Relaxed point defects in HfTi2O6 (C2/m)

Each is one defect in a periodic cell, named by the atoms that it adds and removes. Nearby atoms may have rearranged, and its site needn't be the most stable one. Unless it was free, the lattice is the bulk crystal's, which may come from another functional.

One interstitial F atom (FHf8O48Ti16, charge -1), loosely relaxed in r2SCAN:
73
Lattice="3.19 -7.2464 -5.8089 -3.19 -7.2464 5.8089 -9.8204 0 -0.0013" pbc="T T T"
Hf -6.386 -7.177 -5.644
O -0.678 -7.133 -5.159
O 2.016 -7.212 -4.077
O -2.809 -5.404 -4.132
O -2.887 -9.018 -3.994
O -5.234 -7.193 -3.688
Ti -4.702 -9.132 -3.572
Ti 0.249 -7.214 -3.577
Ti -4.607 -5.381 -3.635
O -0.39 -9.091 -3.531
O -0.156 -5.423 -3.214
O -6.456 -9.065 -2.556
Ti -1.975 -5.348 -2.262
Ti -6.828 -10.858 -2.17
O -1.449 -3.491 -2.214
Ti -2.023 -9.047 -2.137
Ti -6.905 -7.315 -2.138
O -1.409 -7.197 -2.124
Ti -6.88 -3.587 -2.142
O -1.504 -10.854 -1.978
O -6.35 -5.477 -2.012
O -8.665 -10.744 -1.821
O -3.739 -5.491 -1.761
O -8.708 -3.542 -1.726
O -3.803 -8.988 -1.632
O -8.668 -7.364 -1.642
O -0.81 -1.406 -0.887
O -1.018 -12.903 -0.6
O -6.04 -3.381 -0.55
O -5.937 -10.718 -0.538
O -5.976 -7.48 -0.536
O -1.215 -5.28 -0.527
O -1.161 -8.97 -0.444
Hf -5.054 -12.716 -0.234
Hf -0.184 -10.874 -0.226
Hf -0.26 -7.033 -0.167
Hf -5.123 -5.477 -0.177
Hf -0.312 -3.33 -0.233
Hf -4.716 -9.095 0.231
Hf -4.674 -1.898 0.267
F -2.302 -2.611 0.35
O -8.669 -12.476 0.52
O -8.728 -9.363 0.524
O -3.799 -7.012 0.524
O -8.756 -5.512 0.506
O -3.81 -11.092 0.562
O -8.798 -1.949 0.609
O -4.118 -3.92 0.758
O -1.119 -11.04 1.64
O -6.108 -5.437 1.618
O -6.103 -9.156 1.749
O -1.126 -7.101 1.678
O -10.735 -3.862 1.755
O -3.421 -9.055 1.955
Ti -7.987 -9.111 2.106
Ti -7.867 -5.485 2.091
Ti -2.745 -3.642 2.079
Ti -2.863 -10.894 2.157
Ti -2.923 -7.139 2.151
O -8.312 -7.277 2.418
O -8.261 -10.915 2.644
O -3.256 -5.364 2.591
O -8.193 -3.673 2.553
O -9.781 -9.088 3.139
O -4.794 -7.214 3.064
Ti -5.308 -8.927 3.555
Ti -10.035 -7.317 3.636
Ti -5.126 -5.479 3.602
O -9.474 -5.462 3.798
O -11.804 -7.226 4.126
O -6.88 -5.542 4.109
O -6.997 -8.987 4.203
O -9.179 -7.481 5.271

One interstitial F atom (FHf8O48Ti16, charge +1), loosely relaxed in r2SCAN:
73
Lattice="3.19 -7.2464 -5.8089 -3.19 -7.2464 5.8089 -9.8204 0 -0.0013" pbc="T T T"
O -0.621 -7.444 -5.23
O -2.877 -9.082 -4.21
O 2.002 -7.257 -4.089
O -2.947 -5.429 -4.006
O -0.357 -5.416 -3.708
Ti 0.194 -7.306 -3.592
Ti -4.746 -5.577 -3.577
Ti -4.498 -9.139 -3.474
O -5.192 -7.406 -3.471
O -0.087 -9.087 -3.175
O -1.599 -10.889 -2.55
O -1.583 -7.275 -2.51
O -6.473 -5.467 -2.538
Ti -6.937 -10.963 -2.113
Ti -1.823 -9.089 -2.066
Ti -6.952 -7.249 -2.141
Ti -2.083 -5.537 -2.143
Ti -6.901 -3.705 -2.132
O -1.429 -3.707 -2.048
O -6.405 -9.095 -1.946
O -8.739 -11.016 -1.661
O -3.71 -9.053 -1.704
O -8.683 -3.775 -1.695
O -8.722 -7.148 -1.64
O -3.852 -5.504 -1.637
O -1.213 -12.434 -0.481
O -6.056 -11.102 -0.474
O -0.962 -9.094 -0.499
O -6.039 -7.076 -0.527
O -1.161 -5.678 -0.485
O -5.979 -3.842 -0.519
O -1.08 -1.814 -0.419
Hf -5.153 -9.095 -0.18
Hf -5.06 -1.858 -0.183
Hf -0.352 -14.254 -0.111
Hf -0.251 -3.801 -0.146
Hf -9.598 -10.854 0.229
Hf -4.795 -5.463 0.239
Hf -4.757 -12.662 0.271
Hf -9.605 -7.27 0.253
O -8.516 -9.065 0.49
O -3.796 -3.452 0.54
O -8.827 -12.797 0.59
O -3.881 -10.683 0.61
O -3.884 -7.472 0.553
O -8.788 -5.342 0.619
F -8.66 -2.383 0.634
O -5.981 -9.068 1.733
O -1.145 -3.639 1.735
O -1.161 -10.735 1.762
O -1.182 -7.491 1.755
O -6.135 -5.557 1.809
O -3.555 -5.475 2.015
Ti -2.962 -7.319 2.116
O -8.417 -10.886 2.17
Ti -2.931 -10.833 2.209
Ti -7.743 -9.104 2.25
O -8.472 -7.315 2.225
Ti -2.953 -3.617 2.185
Ti -7.942 -5.396 2.275
O -3.391 -9.063 2.643
O -8.254 -3.635 2.688
O -9.682 -5.483 3.267
Ti -5.289 -5.372 3.64
Ti -5.067 -9.067 3.729
Ti -10.063 -7.252 3.7
O -4.583 -7.179 3.748
O -9.41 -9.12 3.769
O -11.92 -6.572 3.968
O -6.893 -9.062 4.067
O -7.014 -5.487 4.218
O -11.725 -7.877 4.659
O -9.121 -7.08 5.253

One interstitial F atom (FHf8O48Ti16, charge +3), loosely relaxed in r2SCAN:
73
Lattice="3.19 -7.2464 -5.8089 -3.19 -7.2464 5.8089 -9.8204 0 -0.0013" pbc="T T T"
O -0.717 -7.348 -5.272
O 1.985 -7.175 -4.143
O -2.91 -5.455 -4.083
O -2.809 -8.878 -4.029
Ti -4.707 -8.992 -3.671
Ti 0.246 -7.377 -3.652
O -5.351 -7.116 -3.563
O -0.329 -5.51 -3.644
O -0.283 -9.205 -3.521
Ti -4.623 -5.335 -3.462
O -6.462 -9.097 -2.593
O -1.547 -3.676 -2.583
Ti -2.072 -9.105 -2.273
Ti -6.915 -7.317 -2.191
O -1.364 -7.304 -2.182
Ti -1.97 -5.463 -2.237
O -1.45 -10.912 -2.089
Ti -6.83 -10.84 -2.086
Ti -6.924 -3.624 -2.15
O -6.337 -5.446 -1.866
O -3.891 -9.102 -1.815
O -8.7 -7.38 -1.751
O -3.719 -5.587 -1.679
O -8.676 -10.871 -1.61
O -8.74 -3.643 -1.631
O -5.867 -10.873 -0.555
O -6.014 -7.583 -0.566
O -1.123 -5.394 -0.556
O -1.109 -12.741 -0.519
O -1.353 -9.057 -0.453
F -1.383 -2.396 -0.534
Hf -0.259 -7.308 -0.2
O -6.339 -3.442 -0.166
Hf -5.286 -1.53 -0.206
Hf -0.332 -10.815 -0.086
Hf -5.049 -5.822 -0.069
O -4.875 -3.688 -0.024
Hf -9.575 -14.093 0.203
Hf -4.69 -12.691 0.189
Hf -4.679 -9.163 0.182
Hf -9.735 -3.887 0.2
O -7.859 -1.181 0.231
O -9.202 -1.71 0.449
O -3.587 -10.918 0.492
O -3.783 -7.296 0.487
O -8.764 -5.701 0.515
O -8.924 -9.12 0.62
O -8.753 -12.341 0.693
O -6.114 -9.125 1.721
O -1.187 -7.265 1.712
O -6.086 -5.616 1.71
O -1.248 -3.689 1.737
O -1.094 -10.92 1.868
O -8.349 -3.599 1.898
O -3.585 -5.383 2.133
Ti -7.949 -9.062 2.161
O -3.495 -9.079 2.155
Ti -2.964 -7.224 2.247
Ti -7.884 -5.504 2.163
Ti -2.959 -10.906 2.296
O -8.335 -7.279 2.506
Ti -2.864 -3.679 2.499
O -8.323 -10.836 2.739
O -9.635 -5.331 3.21
Ti -5.318 -9.117 3.539
O -4.675 -7.343 3.508
Ti -10.126 -7.102 3.538
Ti -5.231 -5.53 3.58
O -9.609 -8.998 3.734
O -11.948 -6.99 4.05
O -6.984 -5.409 4.084
O -6.983 -8.972 4.157
O -9.231 -6.895 5.192

One interstitial F atom (FHf8O48Ti16, atomic moments summing to 0.9 μB), loosely relaxed in r2SCAN:
73
Lattice="3.19 -7.2464 -5.8089 -3.19 -7.2464 5.8089 -9.8204 0 -0.0013" pbc="T T T"
Hf -6.319 -7.133 -5.595
O -0.75 -7.034 -5.172
O 2.03 -7.21 -4.135
O -2.829 -5.428 -4.143
O -2.865 -9.055 -4.011
O -5.219 -7.184 -3.657
Ti -4.67 -9.061 -3.587
O -0.397 -9.057 -3.562
Ti 0.255 -7.209 -3.629
Ti -4.575 -5.355 -3.609
O -0.162 -5.445 -3.199
O -6.442 -9.059 -2.606
O -1.605 -3.519 -2.486
Ti -6.892 -10.82 -2.169
Ti -2.038 -9.055 -2.172
Ti -6.893 -7.298 -2.168
Ti -1.906 -5.327 -2.172
Ti -6.886 -3.575 -2.176
O -1.41 -10.867 -2.063
O -1.411 -7.245 -2.066
O -6.319 -5.464 -2.044
O -8.662 -10.757 -1.715
O -3.835 -9.059 -1.677
O -8.663 -7.363 -1.714
O -3.723 -5.457 -1.744
O -8.699 -3.593 -1.699
O -0.661 -1.804 -0.764
O -5.972 -10.661 -0.571
O -5.972 -7.456 -0.57
O -6.035 -3.432 -0.552
O -1.031 -12.859 -0.541
O -1.031 -5.257 -0.546
O -1.301 -9.053 -0.415
Hf -5.107 -12.658 -0.21
Hf -0.219 -10.864 -0.176
Hf -0.221 -7.239 -0.176
Hf -5.109 -5.459 -0.208
F -2.56 -1.832 -0.04
Hf -9.511 -3.737 0.212
Hf -4.697 -1.813 0.186
Hf -4.715 -9.062 0.251
O -8.65 -12.516 0.515
O -8.877 -9.067 0.505
O -8.653 -5.6 0.514
O -8.565 -1.813 0.522
O -3.844 -11.086 0.564
O -3.844 -7.033 0.562
O -3.948 -3.845 0.645
O -1.147 -11.052 1.67
O -1.15 -7.063 1.673
O -6.022 -5.447 1.663
O -1.16 -3.66 1.674
O -6.12 -9.06 1.751
O -3.379 -9.059 1.938
Ti -7.971 -9.059 2.099
Ti -2.915 -10.91 2.178
Ti -2.921 -7.206 2.175
Ti -7.762 -5.517 2.202
O -8.406 -3.688 2.151
Ti -2.936 -3.661 2.179
O -8.329 -10.88 2.483
O -8.335 -7.238 2.471
O -3.35 -5.424 2.615
O -9.835 -9.059 3.154
O -4.797 -7.348 3.317
Ti -10.079 -7.294 3.631
Ti -5.09 -5.54 3.645
Ti -5.427 -9.057 3.712
O -9.507 -5.408 3.763
O -7.249 -9.053 4.025
O -11.889 -7.28 4.112
O -6.913 -5.417 4.064
O -9.226 -7.434 5.258

One interstitial F atom (FHf8O48Ti16, charge +2, atomic moments summing to 0.9 μB), loosely relaxed in r2SCAN:
73
Lattice="3.19 -7.2464 -5.8089 -3.19 -7.2464 5.8089 -9.8204 0 -0.0013" pbc="T T T"
Hf -6.439 -7.186 -5.578
O -0.652 -7.376 -5.205
O -2.77 -8.981 -4.116
O -2.885 -5.325 -4.054
O 2.021 -7.259 -4.022
O -5.24 -7.253 -3.686
O -0.317 -5.352 -3.735
Ti -4.519 -9.025 -3.6
Ti 0.249 -7.227 -3.582
Ti -4.749 -5.371 -3.605
O -0.141 -9.014 -3.201
O -6.475 -5.418 -2.559
Ti -2.102 -5.38 -2.34
O -1.36 -10.867 -2.162
Ti -1.851 -8.964 -2.15
O -1.42 -7.083 -2.234
Ti -6.755 -3.607 -2.162
Ti -6.764 -10.871 -2.114
Ti -6.892 -7.178 -2.108
O -6.229 -8.998 -1.97
O -1.326 -3.728 -1.868
O -8.595 -11.009 -1.826
O -3.674 -8.962 -1.771
O -8.58 -3.643 -1.775
O -3.868 -5.504 -1.75
O -8.654 -7.182 -1.591
O -1.118 -12.828 -0.572
O -5.924 -11.057 -0.533
O -1 -8.986 -0.508
O -5.974 -7.004 -0.497
O -5.938 -3.74 -0.546
O -0.991 -1.578 -0.523
Hf -0.146 -10.96 -0.276
Hf -5.025 -9.024 -0.186
Hf -9.724 -3.379 -0.164
Hf -5.091 -1.699 -0.221
O -2.206 -5.505 -0.103
Hf -4.654 -12.648 0.179
Hf -4.684 -5.43 0.219
Hf -9.527 -7.528 0.254
O -8.749 -12.505 0.542
O -3.727 -10.656 0.497
O -8.594 -9.304 0.526
O -8.982 -5.318 0.463
O -8.554 -1.825 0.455
O -3.849 -7.455 0.588
O -1.66 -4.547 0.625
O -3.875 -3.337 0.619
O -1.041 -10.786 1.612
O -5.94 -9.203 1.689
O -1.16 -7.352 1.741
O -6.131 -5.304 1.704
F -10.802 -2.872 1.852
O -8.331 -7.28 2.013
Ti -7.955 -5.365 2.045
Ti -2.778 -10.807 2.103
O -3.585 -5.399 2.129
Ti -7.684 -9.09 2.203
Ti -2.975 -7.296 2.202
Ti -2.932 -3.559 2.162
O -8.321 -3.539 2.382
O -8.224 -10.819 2.575
O -3.324 -9.094 2.608
O -9.681 -5.4 3.142
O -4.79 -7.242 3.253
Ti -5.243 -5.466 3.585
O -9.473 -8.953 3.742
Ti -5.056 -9.029 3.673
Ti -10.148 -7.141 3.653
O -6.877 -8.975 4.072
O -11.906 -7.098 4.143
O -7.009 -5.459 4.101
O -9.176 -6.967 5.251

B in place of one Ti atom (BHf8O48Ti15, charge -1), loosely relaxed in r2SCAN:
72
Lattice="3.19 -7.2464 -5.8089 -3.19 -7.2464 5.8089 -9.8204 0 -0.0013" pbc="T T T"
Hf -6.323 -7.19 -5.621
O -0.749 -7.439 -5.201
O 1.964 -7.376 -4.397
O -2.799 -9.066 -4.083
O -2.938 -5.524 -4.001
O -5.133 -7.262 -3.836
O -0.303 -5.45 -3.8
Ti 0.366 -7.281 -3.692
Ti -4.631 -9.034 -3.553
Ti -4.739 -5.444 -3.528
O -0.101 -9.03 -3.206
O -1.582 -3.649 -2.582
O -6.62 -5.624 -2.433
Ti -6.846 -10.855 -2.181
O -1.398 -10.889 -2.155
Ti -1.9 -9.03 -2.242
Ti -2.039 -5.368 -2.159
Ti -6.924 -3.713 -2.182
O -6.149 -9.101 -2.116
O -1.279 -7.169 -2.116
O -3.691 -8.962 -1.752
O -8.645 -10.921 -1.727
O -8.41 -7.055 -1.656
O -8.716 -3.781 -1.716
O -3.801 -5.476 -1.594
B -7.088 -6.613 -1.545
O -1.042 -12.784 -0.576
O -6.185 -6.973 -0.56
O -0.946 -1.953 -0.604
O -6.005 -11.071 -0.547
O -1.136 -9.034 -0.523
O -1.087 -5.278 -0.537
O -6.058 -3.832 -0.529
Hf -5.157 -9.019 -0.254
Hf -0.181 -10.891 -0.19
Hf -0.146 -7.177 -0.226
Hf -5.137 -1.807 -0.224
Hf -4.775 -12.704 0.247
Hf -9.585 -3.611 0.176
Hf -4.773 -5.386 0.263
O -8.524 -1.834 0.433
O -3.841 -10.671 0.514
O -8.745 -12.49 0.609
O -8.77 -9.13 0.571
O -3.954 -7.396 0.553
O -8.733 -5.588 0.569
O -3.91 -3.429 0.61
O -6.084 -9.084 1.577
O -1.152 -7.267 1.622
O -1.134 -10.852 1.682
O -1.157 -3.52 1.687
O -6.109 -5.348 1.814
Ti -2.947 -10.824 2.128
Ti -7.821 -9.124 2.127
O -3.504 -5.412 2.058
O -8.421 -3.616 2.116
Ti -2.945 -7.29 2.152
Ti -7.923 -5.534 2.229
Ti -2.907 -3.57 2.186
O -8.29 -7.33 2.515
O -8.34 -10.893 2.599
O -3.272 -9.053 2.557
O -9.654 -5.42 3.236
O -4.764 -7.25 3.312
Ti -10.088 -7.199 3.604
Ti -5.09 -9.079 3.69
Ti -5.233 -5.501 3.655
O -9.622 -9.08 3.81
O -6.91 -9.089 4.125
O -11.895 -7.105 4.06
O -6.987 -5.441 4.215
O -9.247 -7.053 5.258

B in place of one Ti atom (BHf8O48Ti15, charge +1), loosely relaxed in r2SCAN:
72
Lattice="3.19 -7.2464 -5.8089 -3.19 -7.2464 5.8089 -9.8204 0 -0.0013" pbc="T T T"
O -0.785 -7.375 -5.198
O 1.933 -7.442 -4.596
O -2.875 -9.067 -4.124
O -5.033 -7.19 -3.92
O -2.867 -5.309 -3.902
O -0.268 -5.409 -3.756
Ti 0.404 -7.274 -3.744
Ti -4.738 -9.02 -3.643
Ti -4.702 -5.396 -3.484
O -0.126 -9.02 -3.279
O -6.581 -5.639 -2.443
Ti -1.948 -9.055 -2.306
O -1.484 -3.611 -2.287
O -1.409 -10.874 -2.217
Ti -6.857 -10.831 -2.211
O -6.158 -9.071 -2.218
O -1.295 -7.213 -2.155
Ti -2.045 -5.514 -2.094
Ti -6.887 -3.725 -2.103
O -8.644 -10.862 -1.753
O -3.724 -8.962 -1.787
O -8.395 -7.079 -1.721
O -8.686 -3.814 -1.713
B -7.072 -6.645 -1.576
O -3.796 -5.574 -1.565
O -1.273 -2.853 -1.051
O -5.994 -10.981 -0.566
O -1.157 -9.044 -0.562
O -6.186 -7.025 -0.576
O -0.996 -12.677 -0.541
O -1.047 -5.391 -0.511
O -6.095 -3.867 -0.459
Hf -5.148 -8.993 -0.313
Hf -0.15 -10.821 -0.198
Hf -0.101 -7.265 -0.233
Hf -5.126 -1.769 -0.17
Hf -9.454 -14.22 0.185
Hf -9.548 -3.801 0.182
Hf -4.758 -12.617 0.281
Hf -4.771 -5.422 0.299
O -8.874 -1.811 0.437
O -8.674 -12.345 0.644
O -3.857 -10.643 0.583
O -8.767 -9.061 0.569
O -3.971 -7.416 0.611
O -8.676 -5.68 0.579
O -3.916 -3.448 0.577
O -6.101 -9.084 1.643
O -1.12 -7.304 1.632
O -1.072 -10.788 1.698
O -1.145 -3.534 1.654
O -6.078 -5.463 1.865
Ti -2.841 -10.802 2.147
O -3.496 -5.421 2.077
O -8.372 -3.648 2.06
Ti -2.899 -3.564 2.144
Ti -7.926 -9.1 2.177
Ti -2.876 -7.289 2.167
Ti -7.904 -5.528 2.263
O -3.286 -9.044 2.593
O -8.301 -7.319 2.586
O -8.317 -10.859 2.694
O -9.645 -5.396 3.247
Ti -5.268 -8.939 3.379
O -4.692 -7.234 3.524
Ti -10.061 -7.169 3.668
Ti -5.231 -5.44 3.694
O -9.585 -9.068 3.872
O -6.918 -8.993 4.117
O -11.88 -7.067 4.082
O -6.974 -5.378 4.244
O -9.29 -6.994 5.324

B in place of one Ti atom (BHf8O48Ti15, charge +3, atomic moments summing to 1.7 μB), loosely relaxed in r2SCAN:
72
Lattice="3.19 -7.2464 -5.8089 -3.19 -7.2464 5.8089 -9.8204 0 -0.0013" pbc="T T T"
Hf -6.432 -7.229 -5.524
O -0.72 -7.239 -5.298
O -2.719 -5.264 -4.163
O -2.84 -9.18 -4.141
O 1.983 -7.44 -3.85
O -5.088 -7.176 -3.808
Ti 0.011 -7.25 -3.665
Ti -4.453 -5.397 -3.728
Ti -4.582 -9.015 -3.623
O -0.212 -9.071 -3.243
O -0.1 -5.469 -3.137
O -1.674 -7.256 -2.595
B -7.662 -7.947 -2.54
O -6.645 -8.831 -2.286
Ti -6.795 -10.748 -2.2
Ti -6.79 -3.448 -2.226
Ti -1.956 -9.056 -2.125
Ti -1.93 -5.468 -2.084
O -1.363 -10.93 -2.035
O -1.348 -3.595 -2.015
O -6.745 -5.859 -1.887
O -8.597 -10.944 -1.751
O -3.798 -9.038 -1.696
O -3.783 -5.45 -1.726
O -8.582 -3.484 -1.735
O -8.6 -7.513 -1.627
O -6.294 -6.352 -0.845
O -5.866 -10.774 -0.582
O -5.884 -3.693 -0.621
O -1.074 -1.562 -0.558
O -1.099 -12.933 -0.513
O -1.148 -8.895 -0.493
O -1.141 -5.66 -0.47
Hf -5.083 -12.714 -0.268
Hf -0.157 -10.948 -0.198
Hf -0.138 -3.538 -0.182
Hf -5.079 -1.753 -0.189
Hf -4.549 -9.365 0.214
Hf -9.611 -7.288 0.196
Hf -4.543 -5.142 0.214
O -8.709 -12.491 0.528
O -3.656 -11.162 0.544
O -4.003 -7.258 0.469
O -8.76 -5.234 0.502
O -3.687 -3.342 0.53
O -8.807 -9.315 0.59
O -8.757 -1.943 0.578
O -6.049 -9.166 1.621
O -6.033 -5.286 1.643
O -1.034 -11.009 1.744
O -1.066 -3.551 1.69
O -1.176 -7.277 1.789
O -8.354 -7.246 1.952
O -3.453 -9.162 2.094
Ti -7.802 -9.11 2.122
Ti -3.044 -7.267 2.064
O -3.442 -5.359 2.073
Ti -7.821 -5.345 2.096
Ti -2.816 -3.545 2.238
Ti -2.809 -10.995 2.258
O -8.296 -3.562 2.548
O -8.312 -10.95 2.594
O -4.694 -7.254 3.156
O -9.5 -8.952 3.604
Ti -5.143 -9.009 3.647
Ti -10.257 -7.151 3.616
Ti -5.145 -5.507 3.646
O -9.494 -5.432 3.61
O -6.938 -8.936 4.033
O -6.927 -5.586 4.015
O -11.973 -7.2 4.149
O -9.364 -7.231 5.333

B in place of one Ti atom (BHf8O48Ti15, atomic moments summing to 0.8 μB), loosely relaxed in r2SCAN:
72
Lattice="3.19 -7.2464 -5.8089 -3.19 -7.2464 5.8089 -9.8204 0 -0.0013" pbc="T T T"
O -0.771 -7.441 -5.218
O 1.957 -7.471 -4.578
O -2.855 -9.07 -4.109
O -5.066 -7.199 -3.877
O -2.891 -5.437 -3.95
O -0.217 -5.446 -3.87
Ti 0.404 -7.289 -3.766
Ti -4.7 -9.018 -3.601
Ti -4.709 -5.4 -3.488
O -0.113 -9.025 -3.244
O -1.548 -3.677 -2.571
O -6.598 -5.631 -2.449
Ti -1.926 -9.028 -2.284
O -1.414 -10.867 -2.181
Ti -6.856 -10.842 -2.192
O -6.154 -9.085 -2.17
O -1.277 -7.169 -2.163
Ti -2.057 -5.436 -2.111
Ti -6.915 -3.719 -2.134
O -3.71 -8.934 -1.775
O -8.646 -10.877 -1.723
O -8.397 -7.068 -1.707
O -8.707 -3.815 -1.711
B -7.076 -6.629 -1.57
O -3.81 -5.509 -1.575
O -1.181 -2.486 -0.767
O -5.992 -11.017 -0.551
O -6.185 -6.999 -0.573
O -0.992 -12.698 -0.547
O -1.158 -9.011 -0.547
O -1.075 -5.329 -0.519
O -6.08 -3.862 -0.485
Hf -5.143 -9.003 -0.282
Hf -0.172 -10.81 -0.184
Hf -0.12 -7.213 -0.241
Hf -5.141 -1.809 -0.196
Hf -9.445 -14.236 0.189
Hf -9.576 -3.72 0.189
Hf -4.757 -12.668 0.251
Hf -4.776 -5.41 0.295
O -3.839 -10.636 0.537
O -8.776 -1.797 0.45
O -8.683 -12.365 0.636
O -8.77 -9.078 0.561
O -3.965 -7.396 0.596
O -8.702 -5.652 0.581
O -3.917 -3.451 0.608
O -6.079 -9.08 1.621
O -1.138 -7.277 1.63
O -1.093 -10.8 1.702
O -1.148 -3.564 1.709
O -6.091 -5.429 1.851
Ti -2.896 -10.819 2.125
Ti -7.859 -9.105 2.144
O -3.522 -5.421 2.11
O -8.383 -3.633 2.09
Ti -2.905 -7.295 2.174
Ti -2.907 -3.57 2.186
Ti -7.915 -5.531 2.251
O -3.269 -9.049 2.573
O -8.301 -7.33 2.561
O -8.331 -10.857 2.654
O -9.634 -5.408 3.26
Ti -5.206 -9.061 3.504
O -4.716 -7.271 3.491
Ti -10.065 -7.189 3.64
Ti -5.209 -5.482 3.681
O -9.637 -9.078 3.874
O -6.944 -9.059 4.095
O -11.88 -7.074 4.079
O -6.96 -5.417 4.238
O -9.271 -7.021 5.299

B in place of one Ti atom (BHf8O48Ti15, charge +2, atomic moments summing to 0.8 μB), loosely relaxed in r2SCAN:
72
Lattice="3.19 -7.2464 -5.8089 -3.19 -7.2464 5.8089 -9.8204 0 -0.0013" pbc="T T T"
Hf -6.417 -7.238 -5.53
O -0.733 -7.233 -5.285
O -2.748 -5.277 -4.15
O -2.841 -9.179 -4.128
O 1.991 -7.431 -3.863
O -5.058 -7.202 -3.845
Ti 0.031 -7.257 -3.67
Ti -4.48 -5.408 -3.682
Ti -4.582 -9.026 -3.612
O -0.214 -9.078 -3.244
O -0.103 -5.465 -3.164
O -1.661 -7.259 -2.588
B -7.626 -7.878 -2.524
O -6.643 -8.821 -2.299
Ti -6.815 -10.727 -2.199
Ti -6.785 -3.58 -2.197
Ti -1.955 -9.054 -2.125
O -6.613 -5.683 -2.078
Ti -1.918 -5.469 -2.095
O -1.381 -10.932 -2.027
O -1.35 -3.595 -2.02
O -8.61 -10.948 -1.757
O -3.798 -9.043 -1.687
O -3.748 -5.437 -1.717
O -8.59 -3.482 -1.744
O -8.591 -7.492 -1.626
O -6.176 -6.249 -0.962
O -5.898 -10.768 -0.573
O -5.918 -3.668 -0.562
O -1.063 -1.569 -0.558
O -1.081 -12.939 -0.521
O -1.132 -8.896 -0.5
O -1.103 -5.659 -0.486
Hf -5.116 -12.713 -0.256
Hf -0.156 -10.951 -0.201
Hf -0.137 -3.548 -0.187
Hf -5.106 -1.761 -0.202
Hf -4.577 -9.355 0.222
Hf -9.585 -7.283 0.177
Hf -4.623 -5.183 0.195
O -3.685 -11.152 0.549
O -4.015 -7.271 0.474
O -8.751 -5.226 0.523
O -3.719 -3.362 0.525
O -8.718 -12.489 0.555
O -8.796 -9.309 0.589
O -8.754 -1.969 0.585
O -6.057 -9.16 1.644
O -1.038 -11.005 1.727
O -6.052 -5.298 1.698
O -1.08 -3.561 1.679
O -1.182 -7.279 1.77
O -8.392 -7.245 1.988
O -3.457 -9.159 2.092
Ti -7.824 -9.117 2.144
Ti -3.039 -7.261 2.068
Ti -7.845 -5.352 2.129
O -3.463 -5.371 2.084
Ti -2.803 -10.987 2.249
Ti -2.839 -3.554 2.204
O -8.278 -10.926 2.595
O -8.307 -3.567 2.572
O -4.694 -7.258 3.169
O -9.483 -8.998 3.626
Ti -5.146 -9.01 3.649
Ti -10.227 -7.197 3.594
Ti -5.159 -5.51 3.646
O -9.507 -5.44 3.624
O -6.929 -8.925 4.058
O -11.951 -7.226 4.141
O -6.935 -5.591 4.053
O -9.378 -7.236 5.338

N in place of one O atom (Hf8NO47Ti16, charge -1), loosely relaxed in r2SCAN:
72
Lattice="3.19 -7.2464 -5.8089 -3.19 -7.2464 5.8089 -9.8204 0 -0.0013" pbc="T T T"
Hf -6.438 -7.256 -5.55
O -0.665 -7.403 -5.249
O -2.808 -9.073 -4.169
O -2.885 -5.357 -4.059
O 1.969 -7.254 -4.049
Ti -4.585 -9.065 -3.685
N -5.296 -7.272 -3.67
O -0.327 -5.4 -3.731
Ti 0.171 -7.316 -3.583
Ti -4.682 -5.449 -3.628
O -0.173 -9.111 -3.281
O -1.574 -7.226 -2.56
Ti -6.918 -7.265 -2.251
Ti -6.849 -10.955 -2.211
Ti -1.943 -9.021 -2.175
Ti -2.004 -5.471 -2.155
Ti -6.847 -3.593 -2.248
O -6.357 -9.077 -2.055
O -6.307 -5.442 -2.137
O -1.383 -3.65 -2.069
O -1.457 -10.88 -2.018
O -8.631 -10.925 -1.76
O -3.744 -8.986 -1.751
O -8.637 -3.726 -1.806
O -8.723 -7.193 -1.685
O -3.753 -5.492 -1.641
O -5.967 -11.081 -0.582
O -1.048 -8.872 -0.565
O -1.048 -5.621 -0.555
O -1.069 -1.641 -0.551
O -1.108 -12.872 -0.54
O -6.159 -7.232 -0.47
O -6.101 -3.587 -0.525
Hf -0.165 -10.881 -0.258
Hf -5.124 -9.103 -0.24
Hf -5.165 -5.412 -0.165
Hf -0.152 -3.648 -0.229
Hf -5.11 -1.703 -0.237
Hf -4.715 -12.68 0.203
Hf -9.602 -7.266 0.211
O -3.791 -10.714 0.508
O -8.716 -9.263 0.528
O -3.923 -7.321 0.508
O -8.707 -5.253 0.527
O -3.868 -3.583 0.516
O -8.708 -2.018 0.508
O -8.787 -12.49 0.582
O -1.091 -10.831 1.647
O -6.008 -9.223 1.64
O -1.119 -3.575 1.597
O -1.192 -7.328 1.739
O -6.041 -5.317 1.71
O -8.352 -7.278 1.994
Ti -2.878 -10.818 2.141
Ti -7.767 -9.12 2.138
Ti -3.059 -7.241 2.076
Ti -2.909 -3.637 2.061
Ti -7.85 -5.373 2.173
O -3.39 -5.413 2.414
O -3.337 -9.072 2.532
O -8.289 -10.854 2.578
O -8.253 -3.607 2.562
O -4.806 -7.251 3.185
O -9.674 -5.479 3.188
Ti -5.103 -9.012 3.64
Ti -10.213 -7.194 3.61
Ti -5.176 -5.485 3.639
O -9.515 -8.986 3.664
O -6.924 -8.98 4.047
O -6.975 -5.529 4.131
O -11.896 -7.202 4.218
O -9.199 -7.056 5.233
